Relaxed structures from a DFT study of interstitial C at the (110) twin boundary in MnP-type NiSi

They can include metastable forms and reference structures, such as a clean host or a free molecule. Learned potentials proposed many of the starting structures, and made any amorphous part.

A slab (CNi72Si72), relaxed in r2SCAN with the first 24 atoms held:
145
Lattice="5.5689 6.1081 0 -5.5689 6.1081 0 0 0 37.12" pbc="T T F"
Si -1.821 2.359 17.306
Si -1.821 8.467 17.306
Ni 0.339 1.717 17.931
Ni -2.386 4.613 17.909
Ni 3.183 4.613 17.909
Ni 0.339 7.825 17.931
Si 1.032 3.9 18.268
Si 1.032 10.008 18.268
Si -3.737 6.305 18.835
Si 1.832 6.305 18.835
Ni -0.304 5.476 19.248
Ni -3.089 8.527 19.225
Ni 2.48 8.527 19.225
Ni -0.304 11.584 19.248
Si -0.96 3.261 19.644
Si -0.96 9.369 19.644
Si -1.754 6.962 20.218
Si 3.815 6.962 20.218
Ni -2.452 4.786 20.535
Ni 3.117 4.786 20.535
Ni 0.395 1.574 20.56
Ni 0.395 7.682 20.56
Si -4.607 5.432 21.175
Si 0.962 5.431 21.175
Si -1.675 5.707 6.491
Si 3.894 5.707 6.491
Ni 0.271 0.658 6.888
Ni -2.463 3.62 6.943
Ni 3.106 3.62 6.943
Ni 0.27 6.767 6.888
Si 0.975 2.776 7.089
Si 0.976 8.884 7.089
Si -3.851 5.211 7.543
Si 1.717 5.211 7.542
Ni -3.094 7.348 8.021
Ni 2.475 7.348 8.021
Ni -0.344 4.441 8.071
Ni -0.344 10.549 8.071
Si -0.963 6.732 8.691
Si 4.606 6.733 8.691
Si -1.857 2.962 8.979
Si -1.857 9.07 8.978
Ni 0.364 2.293 9.464
Ni -2.449 5.237 9.476
Ni 3.12 5.237 9.475
Ni 0.364 8.401 9.464
Si 0.938 4.529 9.973
Si 0.937 10.637 9.973
Si -3.677 6.987 10.336
Si 1.892 6.986 10.336
Ni 2.453 3.123 10.918
Ni -0.329 6.235 10.872
Ni 5.24 6.235 10.872
Ni 2.453 9.232 10.918
Si -0.923 2.388 11.379
Si -0.923 8.497 11.379
Si -1.855 4.838 11.763
Si 3.714 4.838 11.763
Ni 0.35 4.099 12.251
Ni -2.435 7.089 12.316
Ni 3.134 7.089 12.317
Ni 0.35 10.207 12.25
Si -4.625 6.365 12.77
Si 0.944 6.365 12.77
Si 1.859 2.692 13.177
Si 1.859 8.8 13.177
Ni -0.327 1.97 13.665
Ni -3.113 4.954 13.698
Ni 2.456 4.953 13.697
Ni -0.327 8.078 13.664
Si -0.921 4.228 14.151
Si -0.921 10.336 14.151
Si -1.833 6.654 14.597
Si 3.735 6.654 14.597
Ni -5.214 5.934 15.037
Ni 0.355 5.933 15.036
Ni -2.429 2.808 15.074
Ni -2.429 8.916 15.074
Si 0.943 2.054 15.608
Si 0.942 8.162 15.608
Si -3.676 4.53 15.966
Si 1.894 4.53 15.965
Ni -0.318 3.79 16.379
Ni -0.318 9.898 16.38
Ni -3.12 6.758 16.513
Ni 2.448 6.758 16.515
Si -0.885 6.075 16.999
Si 4.684 6.076 17
Si 1.893 3.039 21.461
Si 1.9 9.141 21.472
Ni -0.349 3.729 21.958
Ni -0.331 9.827 21.962
Ni -3.107 6.866 22.106
Ni 2.466 6.856 22.123
Si -0.891 1.503 22.508
Si -0.895 7.601 22.503
Si 3.753 5.133 22.849
Si -1.851 5.133 22.872
Ni -2.438 2.911 23.438
Ni -5.208 5.892 23.402
Ni 0.345 5.886 23.411
Ni -2.429 9.019 23.419
Si 0.964 3.63 23.849
Si 0.949 9.758 23.896
Si -3.726 7.33 24.331
Si 1.845 7.329 24.33
Ni -0.336 8.058 24.75
Ni -0.328 1.945 24.759
Ni -3.122 5.075 24.822
Ni 2.473 5.079 24.757
Si -0.941 5.835 25.331
Si 4.684 5.789 25.334
Si -1.851 3.359 25.68
Si -1.857 9.469 25.675
Ni 0.354 4.113 26.084
Ni -2.462 7.23 26.214
Ni 3.165 7.206 26.203
Ni 0.351 10.174 26.214
Si 0.894 1.841 26.738
Si 0.959 7.89 26.673
Si 1.846 5.513 27.027
Si -3.692 5.514 27.15
Ni 2.402 3.288 27.574
Ni -0.322 6.213 27.606
Ni 2.464 9.371 27.604
Ni 5.273 6.216 27.659
Si -0.928 4.018 27.97
Si -1.055 10.151 28.033
Si 3.796 7.68 28.44
Si -1.843 7.656 28.474
Ni 0.314 8.522 28.724
Ni 3.099 5.543 28.905
Ni 0.315 2.402 28.983
Ni -2.392 5.411 29.037
Si -4.536 6.258 29.611
Si 1.958 3.846 29.907
Si 1.683 9.921 29.896
Ni -0.123 4.738 29.993
C 1.628 5.735 30.131
Ni 2.307 7.646 30.078
Ni -0.348 10.702 30.085
Ni -3.159 7.851 30.204
Si 0.111 6.88 30.31
Si -1.607 3.118 30.407
Si -1.225 8.78 30.79

A slab (CNi72Si72), relaxed in r2SCAN with the first 24 atoms held:
145
Lattice="5.5689 6.1081 0 -5.5689 6.1081 0 0 0 37.12" pbc="T T F"
Si -1.821 2.359 17.306
Si -1.821 8.467 17.306
Ni 0.339 1.717 17.931
Ni -2.386 4.613 17.909
Ni 3.183 4.613 17.909
Ni 0.339 7.825 17.931
Si 1.032 3.9 18.268
Si 1.032 10.008 18.268
Si -3.737 6.305 18.835
Si 1.832 6.305 18.835
Ni -0.304 5.476 19.248
Ni -3.089 8.527 19.225
Ni 2.48 8.527 19.225
Ni -0.304 11.584 19.248
Si -0.96 3.261 19.644
Si -0.96 9.369 19.644
Si -1.754 6.962 20.218
Si 3.815 6.962 20.218
Ni -2.452 4.786 20.535
Ni 3.117 4.786 20.535
Ni 0.395 1.574 20.56
Ni 0.395 7.682 20.56
Si -4.607 5.432 21.175
Si 0.962 5.431 21.175
Si -1.678 5.716 6.49
Si 3.89 5.716 6.491
Ni 0.267 0.666 6.888
Ni -2.466 3.628 6.942
Ni 3.102 3.629 6.942
Ni 0.267 6.775 6.888
Si 0.972 2.784 7.089
Si 0.972 8.892 7.088
Si -3.854 5.219 7.542
Si 1.714 5.22 7.542
Ni -3.097 7.357 8.02
Ni 2.472 7.357 8.02
Ni -0.347 4.449 8.071
Ni -0.347 10.557 8.07
Si -0.967 6.741 8.691
Si 4.603 6.741 8.691
Si -1.86 2.97 8.978
Si -1.86 9.078 8.978
Ni 0.361 2.301 9.464
Ni -2.452 5.245 9.476
Ni 3.117 5.245 9.475
Ni 0.361 8.409 9.463
Si 0.935 4.537 9.973
Si 0.935 10.645 9.973
Si -3.681 6.994 10.336
Si 1.888 6.994 10.336
Ni 2.45 3.131 10.918
Ni -0.332 6.242 10.872
Ni 5.237 6.242 10.872
Ni 2.45 9.239 10.918
Si -0.926 2.395 11.379
Si -0.926 8.503 11.378
Si -1.857 4.845 11.763
Si 3.712 4.845 11.763
Ni 0.348 4.105 12.251
Ni -2.438 7.095 12.316
Ni 3.131 7.095 12.316
Ni 0.348 10.213 12.25
Si -4.627 6.37 12.77
Si 0.942 6.371 12.77
Si 1.856 2.698 13.176
Si 1.857 8.806 13.176
Ni -0.329 1.975 13.665
Ni -3.115 4.959 13.698
Ni 2.454 4.958 13.697
Ni -0.329 8.083 13.664
Si -0.923 4.232 14.151
Si -0.923 10.341 14.15
Si -1.835 6.658 14.596
Si 3.734 6.658 14.597
Ni -5.215 5.937 15.037
Ni 0.354 5.936 15.036
Ni -2.43 2.811 15.075
Ni -2.43 8.92 15.074
Si 0.942 2.056 15.608
Si 0.942 8.164 15.608
Si -3.678 4.533 15.966
Si 1.892 4.533 15.966
Ni -0.319 3.792 16.38
Ni -0.319 9.899 16.378
Ni -3.121 6.759 16.512
Ni 2.447 6.759 16.513
Si -0.886 6.076 16.999
Si 4.682 6.076 17
Si 1.892 3.037 21.463
Si 1.901 9.142 21.471
Ni -0.346 3.724 21.957
Ni -0.338 9.829 21.95
Ni -3.106 6.86 22.11
Ni 2.465 6.859 22.116
Si -0.889 1.497 22.513
Si -0.891 7.6 22.506
Si -1.844 5.128 22.866
Si 3.737 5.127 22.857
Ni -2.434 2.901 23.441
Ni -5.216 5.883 23.413
Ni 0.352 5.882 23.408
Ni -2.435 9.01 23.416
Si 0.95 3.617 23.859
Si 0.958 9.736 23.862
Si -3.714 7.317 24.342
Si 1.859 7.311 24.343
Ni -0.333 1.928 24.776
Ni -3.116 5.06 24.8
Ni 2.456 5.058 24.775
Ni -0.329 8.044 24.757
Si -0.932 5.793 25.316
Si 4.641 5.793 25.324
Si -1.864 3.341 25.705
Si -1.86 9.443 25.665
Ni 0.34 4.065 26.111
Ni 0.362 10.197 26.121
Ni -2.438 7.183 26.229
Ni 3.14 7.195 26.251
Si 0.922 1.831 26.738
Si 0.921 7.924 26.702
Si 1.828 5.477 27.031
Si -3.721 5.495 27.129
Ni 2.443 3.26 27.578
Ni -0.331 6.184 27.608
Ni 5.273 6.215 27.605
Ni 2.439 9.348 27.624
Si -0.957 3.976 28.029
Si -0.95 10.08 27.988
Si -1.818 7.634 28.459
Si 3.822 7.669 28.544
Ni 3.168 5.502 28.799
Ni 0.304 8.413 28.88
Ni 0.363 2.342 28.964
Ni -2.467 5.419 29.002
Si 1.111 6.263 29.428
Si -4.606 6.239 29.638
Si 1.82 3.926 29.918
Si 1.636 10.001 29.875
Ni -0.246 4.682 30.028
Ni 2.353 7.909 30.141
Ni -3.075 7.843 30.202
Ni -0.516 10.556 30.166
Si -1.611 3.162 30.619
C -2.157 9.635 30.736
Si -0.939 8.288 31.001

A slab (CNi72Si72), relaxed in r2SCAN with the first 24 atoms held:
145
Lattice="5.5689 6.1081 0 -5.5689 6.1081 0 0 0 37.12" pbc="T T F"
Si -1.821 2.359 17.306
Si -1.821 8.467 17.306
Ni 0.339 1.717 17.931
Ni -2.386 4.613 17.909
Ni 3.183 4.613 17.909
Ni 0.339 7.825 17.931
Si 1.032 3.9 18.268
Si 1.032 10.008 18.268
Si -3.737 6.305 18.835
Si 1.832 6.305 18.835
Ni -0.304 5.476 19.248
Ni -3.089 8.527 19.225
Ni 2.48 8.527 19.225
Ni -0.304 11.584 19.248
Si -0.96 3.261 19.644
Si -0.96 9.369 19.644
Si -1.754 6.962 20.218
Si 3.815 6.962 20.218
Ni -2.452 4.786 20.535
Ni 3.117 4.786 20.535
Ni 0.395 1.574 20.56
Ni 0.395 7.682 20.56
Si -4.607 5.432 21.175
Si 0.962 5.431 21.175
Si -1.678 5.714 6.49
Si 3.891 5.714 6.49
Ni 0.268 0.664 6.887
Ni -2.466 3.626 6.941
Ni 3.103 3.626 6.941
Ni 0.267 6.773 6.887
Si 0.972 2.782 7.088
Si 0.973 8.89 7.088
Si -3.854 5.217 7.542
Si 1.714 5.217 7.542
Ni -3.097 7.354 8.019
Ni 2.472 7.354 8.019
Ni -0.347 4.447 8.07
Ni -0.347 10.555 8.07
Si -0.966 6.738 8.691
Si 4.603 6.738 8.691
Si -1.859 2.967 8.977
Si -1.859 9.075 8.977
Ni 0.361 2.299 9.463
Ni -2.452 5.242 9.475
Ni 3.117 5.242 9.475
Ni 0.361 8.407 9.463
Si 0.935 4.534 9.972
Si 0.935 10.642 9.972
Si -3.68 6.992 10.335
Si 1.889 6.992 10.335
Ni 2.45 3.128 10.917
Ni -0.332 6.24 10.872
Ni 5.237 6.24 10.872
Ni 2.45 9.236 10.917
Si -0.926 2.393 11.378
Si -0.926 8.501 11.378
Si -1.857 4.842 11.763
Si 3.712 4.843 11.762
Ni 0.348 4.103 12.25
Ni 0.348 10.211 12.25
Ni -2.437 7.093 12.315
Ni 3.131 7.093 12.315
Si -4.627 6.369 12.77
Si 0.942 6.368 12.77
Si 1.857 2.696 13.175
Si 1.857 8.805 13.176
Ni -0.329 1.973 13.664
Ni -3.115 4.957 13.698
Ni 2.454 4.957 13.697
Ni -0.328 8.081 13.664
Si -0.923 4.231 14.15
Si -0.923 10.34 14.15
Si -1.835 6.657 14.595
Si 3.734 6.657 14.596
Ni -5.215 5.936 15.037
Ni 0.354 5.936 15.037
Ni -2.43 2.81 15.075
Ni -2.43 8.918 15.074
Si 0.942 2.056 15.607
Si 0.942 8.163 15.607
Si -3.677 4.532 15.966
Si 1.892 4.532 15.965
Ni -0.318 3.791 16.379
Ni -0.319 9.899 16.379
Ni -3.121 6.759 16.512
Ni 2.447 6.759 16.514
Si -0.886 6.076 16.999
Si 4.683 6.076 17
Si 1.893 3.037 21.466
Si 1.901 9.141 21.469
Ni -0.348 3.727 21.952
Ni -0.334 9.825 21.957
Ni -3.109 6.862 22.103
Ni 2.468 6.856 22.12
Si -0.887 1.498 22.515
Si -0.896 7.597 22.502
Si -1.849 5.13 22.873
Si 3.742 5.124 22.852
Ni -2.432 2.906 23.432
Ni -5.216 5.88 23.415
Ni 0.351 5.885 23.403
Ni -2.436 9.006 23.424
Si 0.949 3.62 23.855
Si 0.959 9.738 23.873
Si -3.723 7.313 24.332
Si 1.869 7.315 24.35
Ni -0.329 8.049 24.746
Ni -0.335 1.934 24.78
Ni -3.123 5.058 24.822
Ni 2.458 5.064 24.758
Si -0.937 5.803 25.308
Si 4.649 5.801 25.339
Si -1.861 3.336 25.69
Si -1.859 9.454 25.67
Ni 0.334 4.074 26.104
Ni 0.348 10.199 26.147
Ni -2.447 7.206 26.213
Ni 3.149 7.187 26.284
Si 0.941 7.919 26.672
Si 0.896 1.825 26.751
Si 1.826 5.472 27.014
Si -3.73 5.518 27.13
Ni 2.426 3.246 27.588
Ni -0.315 6.18 27.578
Ni 2.454 9.381 27.587
Ni 5.258 6.22 27.675
Si -0.947 3.981 28.032
Si -1.011 10.105 28
Si -1.802 7.631 28.466
Si 3.769 7.689 28.591
Ni 3.109 5.516 28.834
Ni 0.336 8.469 28.783
Ni 0.352 2.348 28.997
Ni -2.444 5.44 28.969
Si 1.058 6.242 29.49
Si -4.539 6.298 29.633
Si 1.88 3.884 29.859
Si 1.703 10.029 29.902
Ni -0.275 4.637 30.075
Ni -0.405 10.696 30.054
Ni -3.064 7.891 30.215
Ni 2.321 7.942 30.279
Si -1.525 3.027 30.685
C 0.533 7.49 30.741
Si -0.957 8.538 30.77

A slab (CNi72Si72), relaxed in r2SCAN with the first 24 atoms held:
145
Lattice="5.5689 6.1081 0 -5.5689 6.1081 0 0 0 37.12" pbc="T T F"
Si -1.821 2.359 17.306
Si -1.821 8.467 17.306
Ni 0.339 1.717 17.931
Ni -2.386 4.613 17.909
Ni 3.183 4.613 17.909
Ni 0.339 7.825 17.931
Si 1.032 3.9 18.268
Si 1.032 10.008 18.268
Si -3.737 6.305 18.835
Si 1.832 6.305 18.835
Ni -0.304 5.476 19.248
Ni -3.089 8.527 19.225
Ni 2.48 8.527 19.225
Ni -0.304 11.584 19.248
Si -0.96 3.261 19.644
Si -0.96 9.369 19.644
Si -1.754 6.962 20.218
Si 3.815 6.962 20.218
Ni -2.452 4.786 20.535
Ni 3.117 4.786 20.535
Ni 0.395 1.574 20.56
Ni 0.395 7.682 20.56
Si -4.607 5.432 21.175
Si 0.962 5.431 21.175
Si -1.679 5.719 6.492
Si 3.89 5.719 6.491
Ni 0.266 0.67 6.889
Ni -2.467 3.631 6.943
Ni 3.102 3.631 6.943
Ni 0.266 6.778 6.889
Si 0.971 2.787 7.089
Si 0.971 8.895 7.089
Si -3.855 5.222 7.543
Si 1.714 5.223 7.543
Ni -3.098 7.359 8.021
Ni 2.471 7.359 8.021
Ni -0.348 4.452 8.072
Ni -0.348 10.56 8.072
Si -0.967 6.743 8.692
Si 4.602 6.743 8.692
Si -1.86 2.972 8.979
Si -1.86 9.08 8.979
Ni 0.36 2.304 9.464
Ni -2.453 5.247 9.476
Ni 3.116 5.247 9.476
Ni 0.36 8.412 9.464
Si 0.935 4.539 9.974
Si 0.934 10.647 9.974
Si -3.681 6.996 10.336
Si 1.888 6.996 10.336
Ni 2.449 3.133 10.918
Ni -0.333 6.244 10.873
Ni 5.236 6.244 10.873
Ni 2.449 9.241 10.918
Si -0.927 2.397 11.379
Si -0.927 8.505 11.379
Si -1.857 4.847 11.764
Si 3.711 4.847 11.764
Ni 0.348 4.107 12.251
Ni -2.438 7.097 12.317
Ni 3.131 7.097 12.317
Ni 0.348 10.215 12.251
Si -4.627 6.372 12.77
Si 0.942 6.372 12.77
Si 1.856 2.7 13.177
Si 1.856 8.808 13.177
Ni -0.329 1.976 13.665
Ni -3.116 4.96 13.698
Ni 2.453 4.96 13.699
Ni -0.329 8.084 13.665
Si -0.924 4.234 14.151
Si -0.924 10.342 14.151
Si -1.835 6.659 14.597
Si 3.734 6.659 14.597
Ni -5.215 5.938 15.037
Ni 0.354 5.938 15.037
Ni -2.431 2.812 15.075
Ni -2.431 8.92 15.075
Si 0.942 2.057 15.608
Si 0.942 8.165 15.608
Si -3.678 4.534 15.966
Si 1.891 4.534 15.966
Ni -0.319 3.792 16.379
Ni -0.32 9.9 16.38
Ni -3.122 6.76 16.514
Ni 2.447 6.76 16.513
Si -0.887 6.076 16.999
Si 4.683 6.076 17
Si 1.898 3.036 21.468
Si 1.892 9.147 21.462
Ni -0.34 3.721 21.952
Ni -0.345 9.836 21.959
Ni -3.106 6.862 22.114
Ni 2.465 6.862 22.109
Si -0.893 1.494 22.505
Si -0.893 7.605 22.509
Si -1.836 5.129 22.854
Si 3.726 5.132 22.874
Ni -2.433 2.908 23.418
Ni -5.218 5.889 23.414
Ni 0.358 5.887 23.406
Ni -2.432 9.014 23.433
Si 0.962 3.633 23.86
Si 0.954 9.734 23.859
Si -3.71 7.318 24.344
Si 1.865 7.314 24.339
Ni -0.328 1.947 24.754
Ni -3.116 5.059 24.788
Ni 2.46 5.056 24.811
Ni -0.334 8.048 24.758
Si -0.926 5.792 25.302
Si 4.639 5.807 25.33
Si -1.86 3.338 25.672
Si -1.864 9.446 25.705
Ni 0.358 4.083 26.118
Ni 0.331 10.18 26.133
Ni -2.433 7.175 26.243
Ni 3.136 7.203 26.245
Si 0.922 1.841 26.722
Si 0.936 7.921 26.681
Si -3.784 5.506 27.049
Si 1.866 5.479 27.122
Ni -0.295 6.167 27.566
Ni 5.215 6.236 27.611
Ni 2.431 9.388 27.585
Ni 2.479 3.241 27.656
Si -0.96 3.974 28.002
Si -0.851 10.025 28.096
Si -1.734 7.672 28.448
Si 3.707 7.715 28.523
Ni -2.447 5.563 28.811
Ni 0.38 8.278 28.893
Ni 0.323 2.284 28.95
Ni 3.151 5.46 29.006
C -0.57 11.26 29.519
Si 1.001 6.137 29.579
Si -4.565 6.177 29.578
Si 1.753 3.818 29.924
Ni -0.468 4.485 30.099
Ni -3.11 7.831 30.139
Si -2.824 3.923 30.215
Ni 2.355 7.83 30.25
Ni 0.501 10.018 30.439
Si -1.099 8.491 30.76
Si -1.07 2.369 30.85

A slab (CNi72Si72), relaxed in r2SCAN with the first 24 atoms held:
145
Lattice="5.5689 6.1081 0 -5.5689 6.1081 0 0 0 37.12" pbc="T T F"
Si -1.821 2.359 17.306
Si -1.821 8.467 17.306
Ni 0.339 1.717 17.931
Ni -2.386 4.613 17.909
Ni 3.183 4.613 17.909
Ni 0.339 7.825 17.931
Si 1.032 3.9 18.268
Si 1.032 10.008 18.268
Si -3.737 6.305 18.835
Si 1.832 6.305 18.835
Ni -0.304 5.476 19.248
Ni -3.089 8.527 19.225
Ni 2.48 8.527 19.225
Ni -0.304 11.584 19.248
Si -0.96 3.261 19.644
Si -0.96 9.369 19.644
Si -1.754 6.962 20.218
Si 3.815 6.962 20.218
Ni -2.452 4.786 20.535
Ni 3.117 4.786 20.535
Ni 0.395 1.574 20.56
Ni 0.395 7.682 20.56
Si -4.607 5.432 21.175
Si 0.962 5.431 21.175
Si -1.524 5.379 6.337
Si 3.875 5.793 6.474
Ni 0.389 0.509 6.785
Ni 3.203 3.637 6.805
Ni 0.248 6.677 6.814
Ni -2.403 3.392 6.869
Si 0.995 8.808 7.024
Si 1.197 2.531 7.371
Si -3.721 5.069 7.451
Si 1.732 5.121 7.478
Ni -2.61 7.092 7.556
Ni -0.286 4.295 8.043
Ni 2.468 7.282 7.984
Ni -0.27 10.525 7.987
Si 4.68 6.756 8.601
Si -0.751 6.509 8.711
Si -1.791 9.054 8.85
Si -1.897 2.909 8.992
C -3.428 8.119 9.097
Ni 3.154 5.25 9.41
Ni 0.345 8.372 9.441
Ni -2.4 5.148 9.458
Ni 0.274 2.353 9.618
Si 0.959 10.616 9.917
Si 0.947 4.607 9.968
Si 1.915 6.982 10.322
Si -3.659 6.825 10.399
Ni 2.493 3.125 10.85
Ni 5.266 6.223 10.822
Ni -0.34 6.258 10.921
Ni 2.423 9.21 10.931
Si -0.982 2.385 11.449
Si -0.901 8.514 11.383
Si 3.715 4.839 11.724
Si -1.871 4.832 11.772
Ni 0.34 4.088 12.221
Ni 0.362 10.226 12.242
Ni -2.435 7.101 12.322
Ni 3.116 7.072 12.327
Si -4.643 6.386 12.781
Si 0.94 6.358 12.795
Si 1.876 2.723 13.135
Si 1.851 8.808 13.188
Ni -0.327 1.985 13.692
Ni -3.112 4.973 13.707
Ni 2.464 4.962 13.702
Ni -0.33 8.087 13.669
Si -0.915 4.241 14.145
Si -0.92 10.349 14.136
Si -1.826 6.657 14.609
Si 3.734 6.664 14.607
Ni -5.213 5.939 15.039
Ni -2.428 2.82 15.08
Ni 0.359 5.94 15.052
Ni -2.428 8.921 15.059
Si 0.953 2.058 15.614
Si 0.947 8.166 15.613
Si -3.679 4.534 15.969
Si 1.899 4.53 15.964
Ni -0.314 3.787 16.372
Ni -0.321 9.898 16.372
Ni -3.12 6.76 16.516
Ni 2.447 6.756 16.522
Si -0.886 6.075 17.006
Si 4.684 6.075 17.002
Si 1.898 3.034 21.468
Si 1.897 9.142 21.467
Ni -0.342 3.724 21.955
Ni -0.342 9.832 21.955
Ni -3.106 6.861 22.111
Ni 2.463 6.86 22.112
Si -0.891 1.495 22.507
Si -0.891 7.603 22.506
Si -1.838 5.13 22.864
Si 3.731 5.13 22.864
Ni -2.435 2.902 23.431
Ni -5.216 5.883 23.407
Ni 0.353 5.883 23.407
Ni -2.435 9.01 23.431
Si 0.953 3.628 23.863
Si 0.954 9.736 23.863
Si -3.719 7.316 24.341
Si 1.851 7.316 24.341
Ni -0.333 1.936 24.758
Ni -3.113 5.062 24.791
Ni 2.456 5.063 24.791
Ni -0.333 8.044 24.758
Si -0.927 5.8 25.323
Si 4.642 5.8 25.323
Si -1.86 3.34 25.685
Si -1.86 9.449 25.684
Ni 0.35 4.077 26.116
Ni 0.35 10.185 26.116
Ni -2.436 7.2 26.231
Ni 3.133 7.2 26.232
Si 0.909 1.818 26.721
Si 0.909 7.926 26.721
Si -3.727 5.488 27.081
Si 1.842 5.488 27.08
Ni 2.439 3.239 27.598
Ni -0.317 6.192 27.611
Ni 5.253 6.192 27.612
Ni 2.44 9.347 27.599
Si -0.97 3.976 27.993
Si -0.971 10.084 27.993
Si -1.796 7.629 28.52
Si 3.774 7.629 28.521
Ni 0.311 2.35 28.91
Ni -2.43 5.445 28.912
Ni 3.139 5.447 28.91
Ni 0.31 8.458 28.91
Si -4.501 6.297 29.512
Si 1.068 6.297 29.511
Si 1.751 3.906 29.874
Si 1.748 10.014 29.875
Ni -0.296 4.686 30.007
Ni -0.298 10.796 30.007
Ni -3.199 7.906 30.161
Ni 2.369 7.907 30.16
Si -1.513 3.05 30.623
Si -1.51 9.155 30.622
